Relaxed structures from a DFT study of HCl adsorbed on bare monoclinic ZrO2(001)

They can include metastable forms and reference structures, such as a clean host or a free molecule. Learned potentials proposed many of the starting structures, and made any amorphous part.

A slab (ClHO64Zr32), relaxed in r2SCAN+rVV10 with the first 24 atoms held:
98
Lattice="10.2553 0 0 0 10.4642 0 0 0 27" pbc="T T F"
O 4.068 3.734 5
O 9.196 3.734 5
O 4.068 8.966 5
O 9.196 8.966 5
O 1.314 1.067 5.239
O 6.441 1.067 5.239
O 1.314 6.299 5.239
O 6.441 6.299 5.239
Zr 2.827 5.001 5.897
Zr 7.954 5.001 5.897
Zr 2.827 10.233 5.897
Zr 7.954 10.233 5.897
Zr 0.121 2.426 6.085
Zr 5.249 2.426 6.085
Zr 0.121 7.658 6.085
Zr 5.249 7.658 6.085
O 1.55 3.726 6.686
O 6.678 3.726 6.686
O 1.55 8.959 6.686
O 6.678 8.959 6.686
O 3.697 1.302 6.989
O 8.825 1.302 6.989
O 3.697 6.534 6.989
O 8.825 6.534 6.989
O 3.952 3.991 7.612
O 9.083 3.99 7.606
O 3.954 9.222 7.61
O 9.083 9.222 7.607
O 0.932 1.579 7.963
O 6.059 1.582 7.97
O 0.932 6.811 7.972
O 6.055 6.816 7.976
Zr 2.49 2.834 8.501
Zr 7.626 2.833 8.503
Zr 2.491 8.071 8.506
Zr 7.62 8.071 8.499
Zr 4.812 0.234 8.808
Zr 9.938 0.236 8.808
Zr 4.809 5.465 8.817
Zr 9.938 5.464 8.813
O 1.223 4.17 9.35
O 6.359 4.178 9.34
O 1.23 9.414 9.341
O 6.361 9.417 9.339
O 3.271 1.321 9.72
O 8.402 1.322 9.729
O 3.264 6.555 9.746
O 8.396 6.561 9.731
O 3.618 3.894 10.237
O 8.756 3.898 10.226
O 3.616 9.116 10.237
O 8.734 9.127 10.231
O 0.544 1.067 10.632
O 5.654 1.044 10.654
O 0.521 6.281 10.654
O 5.637 6.263 10.666
Zr 2.083 4.987 11.167
Zr 7.205 4.983 11.163
Zr 2.095 10.247 11.155
Zr 7.2 10.216 11.159
Zr 4.408 2.412 11.485
Zr 9.582 2.429 11.481
Zr 4.379 7.614 11.497
Zr 9.505 7.625 11.472
O 5.975 3.645 12.031
O 0.86 3.663 12.047
O 5.934 8.875 12.003
O 0.756 8.965 12.018
O 2.959 1.256 12.344
O 8.054 1.282 12.358
O 2.877 6.482 12.399
O 8.022 6.484 12.365
O 8.365 3.922 12.906
O 3.163 9.163 12.921
O 3.202 3.961 12.972
O 8.299 9.177 12.954
O 5.335 1.529 13.329
O 0.228 1.551 13.323
O 0.16 6.782 13.304
O 5.28 6.728 13.361
Zr 6.945 2.638 13.772
Zr 6.747 8.024 13.893
Zr 1.56 8.127 13.868
Zr 1.687 2.858 14.002
Zr 4.058 0.186 14.051
Zr 9.25 0.2 14.051
Zr 9.144 5.478 14.074
Zr 3.863 5.564 14.142
O 0.308 4.159 14.711
O 5.566 9.378 14.739
O 5.903 4.188 14.781
O 0.381 9.416 14.807
O 2.711 1.274 14.937
O 7.984 1.434 14.983
O 7.922 6.761 14.995
O 2.769 6.969 14.963
H 5.759 4.066 15.728
Cl 3.115 4.071 16.05

A slab (ClHO64Zr32), relaxed in r2SCAN+rVV10 with the first 24 atoms held:
98
Lattice="10.2553 0 0 0 10.4642 0 0 0 27" pbc="T T F"
O 4.068 3.734 5
O 9.196 3.734 5
O 4.068 8.966 5
O 9.196 8.966 5
O 1.314 1.067 5.239
O 6.441 1.067 5.239
O 1.314 6.299 5.239
O 6.441 6.299 5.239
Zr 2.827 5.001 5.897
Zr 7.954 5.001 5.897
Zr 2.827 10.233 5.897
Zr 7.954 10.233 5.897
Zr 0.121 2.426 6.085
Zr 5.249 2.426 6.085
Zr 0.121 7.658 6.085
Zr 5.249 7.658 6.085
O 1.55 3.726 6.686
O 6.678 3.726 6.686
O 1.55 8.959 6.686
O 6.678 8.959 6.686
O 3.697 1.302 6.989
O 8.825 1.302 6.989
O 3.697 6.534 6.989
O 8.825 6.534 6.989
O 3.955 3.986 7.608
O 9.082 3.993 7.607
O 3.95 9.225 7.614
O 9.088 9.221 7.603
O 0.931 1.579 7.975
O 6.049 1.589 7.982
O 0.927 6.818 7.969
O 6.061 6.814 7.968
Zr 2.494 2.836 8.507
Zr 7.621 2.838 8.497
Zr 2.488 8.073 8.505
Zr 7.63 8.064 8.498
Zr 4.807 0.234 8.822
Zr 9.942 0.226 8.814
Zr 4.819 5.46 8.803
Zr 9.934 5.472 8.811
O 1.232 4.188 9.328
O 6.368 4.184 9.335
O 6.376 9.43 9.314
O 1.225 9.407 9.355
O 8.393 1.325 9.735
O 3.27 6.548 9.718
O 8.399 6.556 9.73
O 3.251 1.315 9.757
O 3.614 3.871 10.238
O 8.737 3.892 10.234
O 3.614 9.125 10.24
O 8.77 9.129 10.222
O 0.539 6.294 10.646
O 5.653 6.258 10.642
O 0.514 1.045 10.662
O 5.621 1.014 10.681
Zr 2.099 5.008 11.138
Zr 7.211 10.21 11.148
Zr 7.202 4.988 11.165
Zr 2.095 10.247 11.179
Zr 4.364 2.364 11.527
Zr 9.483 2.382 11.468
Zr 4.397 7.617 11.465
Zr 9.579 7.667 11.494
O 5.928 3.647 12.004
O 0.776 3.693 11.997
O 5.989 8.834 11.951
O 0.885 8.906 12.071
O 2.961 6.447 12.335
O 2.885 1.226 12.442
O 8.008 1.252 12.366
O 8.076 6.504 12.359
O 3.163 3.918 12.938
O 8.351 9.163 12.899
O 8.296 3.951 12.962
O 3.27 9.119 12.982
O 0.145 1.546 13.317
O 0.221 6.81 13.346
O 5.323 6.763 13.312
O 5.27 1.533 13.372
Zr 1.549 2.897 13.807
Zr 6.869 7.955 13.804
Zr 6.718 2.838 13.903
Zr 9.206 5.478 14.048
Zr 1.639 8.137 14.023
Zr 9.09 0.266 14.078
Zr 4.029 5.457 14.052
Zr 4.178 0.042 14.153
O 5.819 9.453 14.621
O 0.415 4.174 14.748
O 0.25 9.418 14.738
O 5.534 4.186 14.751
O 2.702 6.582 14.939
O 7.895 1.567 14.998
O 2.872 1.716 15.045
O 7.965 6.688 14.98
H 2.644 1.499 15.956
Cl 3.018 9.399 16.095

A slab (ClHO64Zr32), relaxed in r2SCAN+rVV10 with the first 24 atoms held:
98
Lattice="10.2553 0 0 0 10.4642 0 0 0 27" pbc="T T F"
O 4.068 3.734 5
O 9.196 3.734 5
O 4.068 8.966 5
O 9.196 8.966 5
O 1.314 1.067 5.239
O 6.441 1.067 5.239
O 1.314 6.299 5.239
O 6.441 6.299 5.239
Zr 2.827 5.001 5.897
Zr 7.954 5.001 5.897
Zr 2.827 10.233 5.897
Zr 7.954 10.233 5.897
Zr 0.121 2.426 6.085
Zr 5.249 2.426 6.085
Zr 0.121 7.658 6.085
Zr 5.249 7.658 6.085
O 1.55 3.726 6.686
O 6.678 3.726 6.686
O 1.55 8.959 6.686
O 6.678 8.959 6.686
O 3.697 1.302 6.989
O 8.825 1.302 6.989
O 3.697 6.534 6.989
O 8.825 6.534 6.989
O 3.953 3.993 7.605
O 9.087 3.988 7.607
O 3.956 9.218 7.607
O 9.08 9.226 7.611
O 0.929 1.581 7.971
O 6.058 1.581 7.971
O 0.93 6.813 7.979
O 6.055 6.819 7.971
Zr 2.495 2.833 8.497
Zr 7.628 2.83 8.499
Zr 2.493 8.073 8.506
Zr 7.621 8.068 8.501
Zr 4.82 0.222 8.81
Zr 9.929 0.242 8.815
Zr 4.805 5.472 8.809
Zr 9.944 5.457 8.816
O 6.379 4.204 9.31
O 1.226 9.421 9.339
O 6.363 9.403 9.349
O 1.224 4.161 9.353
O 3.273 1.318 9.729
O 8.387 1.318 9.727
O 3.265 6.559 9.738
O 8.401 6.558 9.736
O 3.624 3.895 10.218
O 8.767 3.894 10.235
O 3.608 9.118 10.231
O 8.742 9.126 10.239
O 5.65 1.026 10.643
O 0.524 1.057 10.659
O 0.515 6.26 10.669
O 5.648 6.275 10.656
Zr 7.209 4.986 11.134
Zr 2.08 10.231 11.149
Zr 2.083 4.971 11.178
Zr 7.215 10.236 11.172
Zr 4.406 2.402 11.455
Zr 9.573 2.435 11.517
Zr 4.369 7.604 11.501
Zr 9.522 7.634 11.472
O 6.01 3.592 11.929
O 0.801 8.906 12
O 5.886 8.949 12.043
O 0.879 3.652 12.097
O 2.881 1.302 12.358
O 8.092 1.262 12.362
O 2.911 6.429 12.384
O 8.004 6.506 12.372
O 3.283 3.887 12.939
O 8.348 3.948 12.934
O 3.178 9.143 12.911
O 8.294 9.178 12.955
O 5.315 1.528 13.293
O 0.145 6.769 13.331
O 5.275 6.776 13.334
O 0.227 1.563 13.382
Zr 6.796 2.805 13.847
Zr 1.88 2.625 13.904
Zr 6.74 8.042 13.87
Zr 1.588 8.087 13.899
Zr 4.176 0.087 14.021
Zr 9.033 5.551 14.044
Zr 9.175 0.251 14.082
Zr 4.002 5.44 14.154
O 5.745 4.267 14.617
O 0.261 4.168 14.808
O 0.364 9.402 14.76
O 5.618 9.374 14.813
O 2.792 1.132 14.928
O 2.806 6.886 14.944
O 7.926 1.495 14.981
O 7.89 6.789 15.01
H 0.72 4.432 15.62
Cl 2.933 3.919 15.991

A slab (ClHO64Zr32), relaxed in r2SCAN+rVV10 with the first 24 atoms held:
98
Lattice="10.2553 0 0 0 10.4642 0 0 0 27" pbc="T T F"
O 4.068 3.734 5
O 9.196 3.734 5
O 4.068 8.966 5
O 9.196 8.966 5
O 1.314 1.067 5.239
O 6.441 1.067 5.239
O 1.314 6.299 5.239
O 6.441 6.299 5.239
Zr 2.827 5.001 5.897
Zr 7.954 5.001 5.897
Zr 2.827 10.233 5.897
Zr 7.954 10.233 5.897
Zr 0.121 2.426 6.085
Zr 5.249 2.426 6.085
Zr 0.121 7.658 6.085
Zr 5.249 7.658 6.085
O 1.55 3.726 6.686
O 6.678 3.726 6.686
O 1.55 8.959 6.686
O 6.678 8.959 6.686
O 3.697 1.302 6.989
O 8.825 1.302 6.989
O 3.697 6.534 6.989
O 8.825 6.534 6.989
O 3.957 3.987 7.607
O 9.082 3.989 7.607
O 3.954 9.223 7.594
O 9.077 9.222 7.613
O 0.935 1.567 7.969
O 6.061 1.564 7.978
O 0.938 6.806 7.955
O 6.073 6.798 7.95
Zr 2.497 2.829 8.5
Zr 7.622 2.829 8.496
Zr 7.632 8.048 8.507
Zr 2.49 8.074 8.495
Zr 4.809 0.215 8.824
Zr 9.938 0.229 8.823
Zr 4.831 5.461 8.796
Zr 9.945 5.469 8.803
O 1.227 4.166 9.34
O 6.364 4.173 9.342
O 6.322 9.342 9.398
O 1.197 9.382 9.376
O 3.252 1.299 9.746
O 8.369 1.306 9.739
O 8.425 6.546 9.71
O 3.3 6.553 9.699
O 3.612 3.852 10.228
O 8.734 3.878 10.228
O 3.613 9.126 10.171
O 8.745 9.127 10.23
O 0.513 1.078 10.647
O 0.586 6.327 10.625
O 5.722 6.31 10.629
O 5.615 1.02 10.675
Zr 2.098 4.987 11.136
Zr 7.204 4.965 11.16
Zr 7.204 10.211 11.162
Zr 2.111 10.266 11.162
Zr 4.403 7.64 11.431
Zr 4.335 2.358 11.532
Zr 9.478 2.382 11.489
Zr 9.641 7.698 11.496
O 5.916 3.62 12.001
O 0.708 3.774 12.05
O 0.82 9.045 12.123
O 5.795 9.106 12.205
O 3.068 6.386 12.273
O 8.14 6.481 12.325
O 8.003 1.22 12.36
O 2.785 1.307 12.416
O 3.271 9.028 12.76
O 3.16 3.921 12.91
O 8.289 3.908 12.942
O 8.34 9.104 12.887
O 0.112 1.55 13.34
O 5.383 6.775 13.304
O 0.298 6.867 13.323
O 5.262 1.445 13.398
Zr 1.598 2.838 13.794
Zr 6.687 2.843 13.908
Zr 7.074 7.72 13.86
Zr 4.689 10.063 13.896
Zr 9.399 5.372 13.953
Zr 4.02 5.489 14.034
Zr 1.674 8.306 14.037
Zr 9.054 0.247 14.094
O 0.508 4.168 14.747
O 5.544 4.233 14.709
O 0.214 9.463 14.833
O 2.779 6.753 14.884
O 6.17 9.212 14.854
O 7.857 1.561 14.985
O 8.127 6.473 14.988
O 3.07 9.665 15.157
Cl 2.94 2.269 15.773
H 2.769 10.24 15.87

A slab (ClHO64Zr32), relaxed in r2SCAN+rVV10 with the first 24 atoms held:
98
Lattice="10.2553 0 0 0 10.4642 0 0 0 27" pbc="T T F"
O 4.068 3.734 5
O 9.196 3.734 5
O 4.068 8.966 5
O 9.196 8.966 5
O 1.314 1.067 5.239
O 6.441 1.067 5.239
O 1.314 6.299 5.239
O 6.441 6.299 5.239
Zr 2.827 5.001 5.897
Zr 7.954 5.001 5.897
Zr 2.827 10.233 5.897
Zr 7.954 10.233 5.897
Zr 0.121 2.426 6.085
Zr 5.249 2.426 6.085
Zr 0.121 7.658 6.085
Zr 5.249 7.658 6.085
O 1.55 3.726 6.686
O 6.678 3.726 6.686
O 1.55 8.959 6.686
O 6.678 8.959 6.686
O 3.697 1.302 6.989
O 8.825 1.302 6.989
O 3.697 6.534 6.989
O 8.825 6.534 6.989
O 3.954 3.99 7.609
O 9.083 3.99 7.607
O 3.952 9.223 7.612
O 9.083 9.222 7.606
O 0.932 1.578 7.972
O 6.055 1.583 7.977
O 0.932 6.811 7.963
O 6.059 6.813 7.97
Zr 2.492 2.838 8.506
Zr 7.621 2.838 8.498
Zr 2.491 8.066 8.501
Zr 7.626 8.065 8.503
Zr 4.809 0.233 8.817
Zr 9.939 0.232 8.813
Zr 4.812 5.466 8.808
Zr 9.939 5.468 8.808
O 1.231 4.181 9.341
O 6.361 4.184 9.339
O 1.224 9.402 9.35
O 6.359 9.41 9.34
O 3.264 1.322 9.746
O 8.396 1.328 9.731
O 3.271 6.552 9.72
O 8.402 6.554 9.728
O 3.616 3.883 10.236
O 8.735 3.895 10.23
O 3.618 9.126 10.236
O 8.756 9.13 10.226
O 0.544 6.299 10.632
O 0.521 1.049 10.654
O 5.637 1.03 10.666
O 5.654 6.276 10.654
Zr 2.095 5.014 11.155
Zr 7.2 4.984 11.158
Zr 2.083 10.219 11.168
Zr 7.205 10.215 11.163
Zr 4.379 2.381 11.497
Zr 9.505 2.392 11.472
Zr 4.408 7.643 11.484
Zr 9.582 7.66 11.48
O 5.934 3.643 12.003
O 0.756 3.733 12.018
O 0.86 8.894 12.046
O 5.975 8.877 12.031
O 2.959 6.488 12.344
O 2.876 1.25 12.399
O 8.022 1.252 12.365
O 8.054 6.514 12.358
O 3.163 3.931 12.92
O 8.365 9.153 12.906
O 8.299 3.944 12.954
O 3.202 9.193 12.971
O 0.16 1.549 13.304
O 0.228 6.782 13.323
O 5.336 6.761 13.328
O 5.281 1.496 13.361
Zr 6.945 7.869 13.773
Zr 6.747 2.791 13.893
Zr 1.56 2.894 13.868
Zr 1.687 8.089 14.001
Zr 9.143 0.244 14.074
Zr 3.863 0.332 14.142
Zr 4.058 5.418 14.05
Zr 9.251 5.432 14.051
O 5.566 4.146 14.739
O 0.307 9.39 14.711
O 0.381 4.183 14.807
O 5.903 9.42 14.781
O 2.711 6.506 14.937
O 7.922 1.528 14.995
O 2.769 1.738 14.963
O 7.984 6.665 14.983
H 5.761 9.3 15.729
Cl 3.115 9.304 16.05

A slab (ClHO64Zr32), relaxed in r2SCAN+rVV10 with the first 24 atoms held:
98
Lattice="10.2553 0 0 0 10.4642 0 0 0 27" pbc="T T F"
O 4.068 3.734 5
O 9.196 3.734 5
O 4.068 8.966 5
O 9.196 8.966 5
O 1.314 1.067 5.239
O 6.441 1.067 5.239
O 1.314 6.299 5.239
O 6.441 6.299 5.239
Zr 2.827 5.001 5.897
Zr 7.954 5.001 5.897
Zr 2.827 10.233 5.897
Zr 7.954 10.233 5.897
Zr 0.121 2.426 6.085
Zr 5.249 2.426 6.085
Zr 0.121 7.658 6.085
Zr 5.249 7.658 6.085
O 1.55 3.726 6.686
O 6.678 3.726 6.686
O 1.55 8.959 6.686
O 6.678 8.959 6.686
O 3.697 1.302 6.989
O 8.825 1.302 6.989
O 3.697 6.534 6.989
O 8.825 6.534 6.989
O 3.954 3.994 7.608
O 9.082 3.987 7.609
O 3.96 9.222 7.603
O 9.077 9.226 7.615
O 0.921 1.591 7.982
O 6.059 1.58 7.975
O 0.932 6.815 7.968
O 6.055 6.819 7.969
Zr 2.492 2.84 8.497
Zr 7.62 2.838 8.508
Zr 2.501 8.066 8.498
Zr 7.614 8.075 8.505
Zr 4.813 0.228 8.814
Zr 9.934 0.236 8.822
Zr 4.806 5.474 8.811
Zr 9.946 5.461 8.803
O 1.239 4.186 9.335
O 6.358 4.189 9.329
O 1.247 9.432 9.314
O 6.351 9.409 9.356
O 3.265 1.328 9.735
O 3.271 6.558 9.73
O 8.397 6.55 9.718
O 8.378 1.318 9.757
O 3.609 3.894 10.235
O 8.741 3.874 10.239
O 3.641 9.131 10.222
O 8.741 9.128 10.24
O 0.524 6.261 10.642
O 5.666 6.298 10.646
O 0.493 1.018 10.681
O 5.641 1.048 10.662
Zr 7.226 5.01 11.139
Zr 2.083 10.213 11.148
Zr 2.074 4.992 11.165
Zr 7.222 10.251 11.179
Zr 4.355 2.385 11.468
Zr 9.492 2.368 11.527
Zr 9.523 7.62 11.466
Zr 4.452 7.671 11.494
O 0.799 3.653 12.005
O 5.902 3.696 11.999
O 0.859 8.839 11.951
O 6.009 8.913 12.073
O 8.087 6.449 12.335
O 8.014 1.229 12.44
O 2.879 1.256 12.366
O 2.947 6.508 12.359
O 8.289 3.922 12.941
O 3.221 9.167 12.899
O 3.167 3.957 12.963
O 8.395 9.123 12.983
O 5.273 1.548 13.318
O 0.193 6.768 13.314
O 5.348 6.814 13.346
O 0.142 1.54 13.372
Zr 6.676 2.902 13.809
Zr 1.739 7.96 13.805
Zr 1.588 2.845 13.905
Zr 4.077 5.483 14.049
Zr 6.763 8.143 14.024
Zr 3.96 0.271 14.079
Zr 9.153 5.463 14.054
Zr 9.306 0.047 14.151
O 0.693 9.459 14.621
O 5.542 4.179 14.749
O 5.376 9.424 14.741
O 0.405 4.194 14.752
O 7.827 6.589 14.94
O 2.766 1.573 14.999
O 7.998 1.714 15.044
O 2.836 6.693 14.98
H 7.764 1.478 15.95
Cl 8.15 9.406 16.096

A slab (ClHO64Zr32), relaxed in r2SCAN+rVV10 with the first 24 atoms held:
98
Lattice="10.2553 0 0 0 10.4642 0 0 0 27" pbc="T T F"
O 4.068 3.734 5
O 9.196 3.734 5
O 4.068 8.966 5
O 9.196 8.966 5
O 1.314 1.067 5.239
O 6.441 1.067 5.239
O 1.314 6.299 5.239
O 6.441 6.299 5.239
Zr 2.827 5.001 5.897
Zr 7.954 5.001 5.897
Zr 2.827 10.233 5.897
Zr 7.954 10.233 5.897
Zr 0.121 2.426 6.085
Zr 5.249 2.426 6.085
Zr 0.121 7.658 6.085
Zr 5.249 7.658 6.085
O 1.55 3.726 6.686
O 6.678 3.726 6.686
O 1.55 8.959 6.686
O 6.678 8.959 6.686
O 3.697 1.302 6.989
O 8.825 1.302 6.989
O 3.697 6.534 6.989
O 8.825 6.534 6.989
O 3.959 3.988 7.607
O 9.08 3.993 7.606
O 3.952 9.226 7.611
O 9.083 9.219 7.607
O 0.93 1.581 7.971
O 6.056 1.581 7.971
O 0.927 6.82 7.971
O 6.058 6.813 7.979
Zr 2.5 2.831 8.499
Zr 7.622 2.834 8.498
Zr 2.492 8.069 8.501
Zr 7.62 8.074 8.507
Zr 4.801 0.242 8.815
Zr 9.947 0.223 8.81
Zr 4.815 5.458 8.816
Zr 9.932 5.472 8.809
O 1.25 4.205 9.31
O 1.234 9.404 9.349
O 6.353 9.421 9.339
O 6.351 4.161 9.353
O 3.259 1.319 9.727
O 8.4 1.318 9.729
O 3.272 6.558 9.736
O 8.392 6.559 9.738
O 3.639 3.894 10.236
O 8.751 3.895 10.219
O 3.613 9.126 10.239
O 8.735 9.118 10.232
O 0.521 1.026 10.644
O 5.651 1.058 10.659
O 0.519 6.275 10.657
O 5.642 6.261 10.67
Zr 2.08 4.986 11.135
Zr 7.207 10.232 11.149
Zr 7.209 4.972 11.178
Zr 2.086 10.236 11.172
Zr 4.444 2.435 11.517
Zr 9.533 2.402 11.455
Zr 4.393 7.635 11.472
Zr 9.495 7.604 11.502
O 0.882 3.592 11.93
O 0.758 8.949 12.044
O 5.928 8.907 12.001
O 6.005 3.652 12.097
O 2.963 1.262 12.363
O 8.007 1.303 12.359
O 8.037 6.43 12.384
O 2.876 6.506 12.372
O 3.22 3.948 12.935
O 8.409 3.889 12.94
O 8.304 9.144 12.911
O 3.165 9.178 12.955
O 0.186 1.528 13.294
O 0.146 6.776 13.335
O 5.272 6.771 13.33
O 5.353 1.564 13.383
Zr 1.667 2.805 13.848
Zr 7.006 2.626 13.905
Zr 1.611 8.042 13.871
Zr 6.714 8.088 13.899
Zr 9.302 0.087 14.022
Zr 3.905 5.551 14.043
Zr 4.046 0.252 14.082
Zr 9.127 5.441 14.155
O 0.617 4.269 14.617
O 5.396 4.172 14.806
O 0.489 9.375 14.813
O 5.49 9.402 14.76
O 7.917 1.131 14.928
O 7.932 6.886 14.945
O 2.797 1.496 14.981
O 2.762 6.79 15.01
H 5.86 4.442 15.614
Cl 8.066 3.916 15.992

A slab (ClHO64Zr32), relaxed in r2SCAN+rVV10 with the first 24 atoms held:
98
Lattice="10.2553 0 0 0 10.4642 0 0 0 27" pbc="T T F"
O 4.068 3.734 5
O 9.196 3.734 5
O 4.068 8.966 5
O 9.196 8.966 5
O 1.314 1.067 5.239
O 6.441 1.067 5.239
O 1.314 6.299 5.239
O 6.441 6.299 5.239
Zr 2.827 5.001 5.897
Zr 7.954 5.001 5.897
Zr 2.827 10.233 5.897
Zr 7.954 10.233 5.897
Zr 0.121 2.426 6.085
Zr 5.249 2.426 6.085
Zr 0.121 7.658 6.085
Zr 5.249 7.658 6.085
O 1.55 3.726 6.686
O 6.678 3.726 6.686
O 1.55 8.959 6.686
O 6.678 8.959 6.686
O 3.697 1.302 6.989
O 8.825 1.302 6.989
O 3.697 6.534 6.989
O 8.825 6.534 6.989
O 3.95 3.994 7.615
O 9.087 3.989 7.603
O 3.954 9.218 7.609
O 9.082 9.225 7.608
O 0.927 1.586 7.969
O 6.06 1.582 7.968
O 0.931 6.812 7.975
O 6.049 6.822 7.982
Zr 2.487 2.842 8.505
Zr 7.63 2.832 8.498
Zr 2.493 8.069 8.507
Zr 7.62 8.071 8.497
Zr 4.818 0.228 8.803
Zr 9.934 0.241 8.811
Zr 4.806 5.467 8.822
Zr 9.941 5.459 8.814
O 6.375 4.198 9.314
O 1.231 9.42 9.329
O 6.367 9.416 9.335
O 1.224 4.176 9.355
O 3.269 1.316 9.718
O 8.399 1.325 9.73
O 8.392 6.559 9.735
O 3.25 6.548 9.756
O 3.613 3.894 10.24
O 8.769 3.898 10.222
O 3.613 9.104 10.239
O 8.736 9.125 10.235
O 5.652 1.027 10.643
O 0.538 1.063 10.646
O 5.621 6.247 10.681
O 0.513 6.278 10.662
Zr 7.21 4.978 11.148
Zr 2.098 10.24 11.138
Zr 2.094 5.016 11.178
Zr 7.201 10.221 11.165
Zr 4.395 2.386 11.466
Zr 9.579 2.436 11.493
Zr 4.363 7.598 11.527
Zr 9.482 7.615 11.469
O 5.987 3.604 11.952
O 0.775 8.926 11.998
O 5.928 8.881 12.005
O 0.883 3.677 12.071
O 2.959 1.216 12.335
O 8.075 1.272 12.359
O 2.882 6.462 12.44
O 8.007 6.485 12.366
O 8.35 3.931 12.899
O 3.163 9.152 12.939
O 3.269 3.889 12.982
O 8.295 9.184 12.963
O 5.322 1.532 13.314
O 0.221 1.578 13.345
O 0.143 6.778 13.318
O 5.269 6.767 13.372
Zr 6.87 2.722 13.805
Zr 1.551 8.128 13.806
Zr 6.715 8.072 13.904
Zr 9.207 0.245 14.048
Zr 1.636 2.907 14.023
Zr 4.026 0.228 14.053
Zr 9.088 5.499 14.079
Zr 4.181 5.272 14.154
O 5.822 4.221 14.624
O 0.249 4.188 14.74
O 0.418 9.406 14.747
O 5.531 9.421 14.752
O 2.7 1.354 14.94
O 7.966 1.455 14.98
O 7.893 6.801 14.998
O 2.869 6.938 15.043
H 2.634 6.71 15.95
Cl 3.019 4.164 16.096

A slab (ClHO64Zr32), relaxed in r2SCAN+rVV10 with the first 24 atoms held:
98
Lattice="10.2553 0 0 0 10.4642 0 0 0 27" pbc="T T F"
O 4.068 3.734 5
O 9.196 3.734 5
O 4.068 8.966 5
O 9.196 8.966 5
O 1.314 1.067 5.239
O 6.441 1.067 5.239
O 1.314 6.299 5.239
O 6.441 6.299 5.239
Zr 2.827 5.001 5.897
Zr 7.954 5.001 5.897
Zr 2.827 10.233 5.897
Zr 7.954 10.233 5.897
Zr 0.121 2.426 6.085
Zr 5.249 2.426 6.085
Zr 0.121 7.658 6.085
Zr 5.249 7.658 6.085
O 1.55 3.726 6.686
O 6.678 3.726 6.686
O 1.55 8.959 6.686
O 6.678 8.959 6.686
O 3.697 1.302 6.989
O 8.825 1.302 6.989
O 3.697 6.534 6.989
O 8.825 6.534 6.989
O 3.949 3.996 7.624
O 9.075 3.984 7.614
O 3.954 9.22 7.619
O 9.064 9.215 7.622
O 0.944 1.57 7.941
O 6.07 1.568 7.959
O 0.946 6.801 7.955
O 6.068 6.805 7.953
Zr 2.487 2.835 8.505
Zr 7.603 2.849 8.51
Zr 2.487 8.078 8.512
Zr 7.604 8.07 8.523
Zr 4.822 0.232 8.82
Zr 9.937 0.243 8.787
Zr 4.804 5.488 8.81
Zr 9.947 5.468 8.797
O 1.21 9.405 9.338
O 1.209 4.15 9.363
O 6.341 4.194 9.356
O 6.321 9.365 9.417
O 3.288 1.331 9.719
O 8.398 1.335 9.722
O 3.3 6.588 9.731
O 8.434 6.577 9.723
O 8.722 3.91 10.248
O 3.594 3.906 10.271
O 8.724 9.146 10.277
O 3.606 9.151 10.262
O 0.545 1.077 10.566
O 5.675 1.082 10.622
O 0.562 6.283 10.61
O 5.718 6.365 10.62
Zr 2.048 4.96 11.198
Zr 7.191 5.003 11.172
Zr 2.067 10.267 11.161
Zr 7.2 10.253 11.216
Zr 9.515 2.371 11.442
Zr 4.373 2.386 11.494
Zr 4.416 7.647 11.491
Zr 9.577 7.646 11.456
O 5.919 3.702 12.036
O 0.881 8.878 12.011
O 0.803 3.63 12.071
O 5.806 9.127 12.228
O 2.865 1.292 12.331
O 3.031 6.396 12.337
O 8.077 1.243 12.36
O 8.09 6.5 12.357
O 8.335 3.897 12.972
O 3.264 9.051 12.988
O 8.37 9.135 13.028
O 3.194 3.836 13.059
O 0.24 1.39 13.152
O 5.388 1.454 13.241
O 0.304 6.668 13.204
O 5.426 6.718 13.28
Zr 1.66 2.616 13.897
Zr 6.751 2.808 13.893
Zr 7.04 7.787 13.912
Zr 1.664 8.001 13.897
Zr 4.613 10.238 13.933
Zr 9.389 5.309 14.02
Zr 4.096 5.428 14.054
Zr 9.261 0.26 14.203
O 0.635 4.154 14.673
O 0.406 9.229 14.737
O 5.561 4.148 14.771
O 3.19 1.026 14.931
O 7.833 1.463 14.945
O 5.895 9.147 14.915
O 8.145 6.526 15.003
O 2.879 6.709 14.96
H 2.737 0.811 15.759
Cl 0.509 1.512 16.071
